Relaxed structures: Cd4CBr4

In Cd4CBr4, every Cd atom was replaced by Mg, Zn or Hg. Each began in the structure of Cd4CBr4, and the atoms and the lattice relaxed within its symmetry.

Cd4CBr4 (I4/mmm), unstable to distortion according to a learned potential, relaxed in PBE (Quantum ESPRESSO):
{"group": "I4/mmm", "cell": {"a": 4.979, "c": 16.331}, "sites": [["Br", "4d", 0, 0.5, 0.25], ["Br", "4e", 0, 0, 0.1054], ["C", "2b", 0, 0, 0.5], ["Cd", "4c", 0, 0.5, 0], ["Cd", "4e", 0, 0, 0.3535]]}

Cd4CBr4 (I4/mmm), unstable to distortion according to a learned potential, relaxed in LDA (SIESTA):
{"group": "I4/mmm", "cell": {"a": 4.782, "c": 15.617}, "sites": [["Br", "4d", 0, 0.5, 0.25], ["Br", "4e", 0, 0, 0.108], ["C", "2b", 0, 0, 0.5], ["Cd", "4c", 0, 0.5, 0], ["Cd", "4e", 0, 0, 0.3538]]}

Mg4CBr4 (I4/mmm), unstable to distortion according to a learned potential, relaxed in LDA (SIESTA):
{"group": "I4/mmm", "cell": {"a": 4.687, "c": 15.501}, "sites": [["Br", "4d", 0, 0.5, 0.25], ["Br", "4e", 0, 0, 0.1044], ["C", "2b", 0, 0, 0.5], ["Mg", "4c", 0, 0.5, 0], ["Mg", "4e", 0, 0, 0.355]]}

Zn4CBr4 (I4/mmm), unstable to distortion according to a learned potential, relaxed in LDA (SIESTA):
{"group": "I4/mmm", "cell": {"a": 4.543, "c": 14.682}, "sites": [["Br", "4d", 0, 0.5, 0.25], ["Br", "4e", 0, 0, 0.105], ["C", "2b", 0, 0, 0.5], ["Zn", "4c", 0, 0.5, 0], ["Zn", "4e", 0, 0, 0.3585]]}

Hg4CBr4 (I4/mmm), unstable to distortion according to a learned potential, relaxed in r2SCAN (VASP):
{"group": "I4/mmm", "cell": {"a": 5.012, "c": 16.33}, "sites": [["Br", "4d", 0, 0.5, 0.25], ["Br", "4e", 0, 0, 0.1071], ["C", "2b", 0, 0, 0.5], ["Hg", "4c", 0, 0.5, 0], ["Hg", "4e", 0, 0, 0.354]]}

Hg4CBr4 (I4/mmm), unstable to distortion according to a learned potential, relaxed in LDA (SIESTA):
{"group": "I4/mmm", "cell": {"a": 4.826, "c": 15.531}, "sites": [["Br", "4d", 0, 0.5, 0.25], ["Br", "4e", 0, 0, 0.1097], ["C", "2b", 0, 0, 0.5], ["Hg", "4c", 0, 0.5, 0], ["Hg", "4e", 0, 0, 0.3527]]}

Hg4CBr4 (I4/mmm), held on the lattice of Cd4CBr4, relaxed in PBE (Quantum ESPRESSO):
{"group": "I4/mmm", "cell": {"a": 4.979, "c": 16.331}, "sites": [["Br", "4d", 0, 0.5, 0.25], ["Br", "4e", 0, 0, 0.1082], ["C", "2b", 0, 0, 0.5], ["Hg", "4c", 0, 0.5, 0], ["Hg", "4e", 0, 0, 0.3539]]}

Hg4CBr4 (I4/mmm), held on the lattice of Cd4CBr4, relaxed in LDA (SIESTA):
{"group": "I4/mmm", "cell": {"a": 4.782, "c": 15.617}, "sites": [["Br", "4d", 0, 0.5, 0.25], ["Br", "4e", 0, 0, 0.1101], ["C", "2b", 0, 0, 0.5], ["Hg", "4c", 0, 0.5, 0], ["Hg", "4e", 0, 0, 0.3531]]}
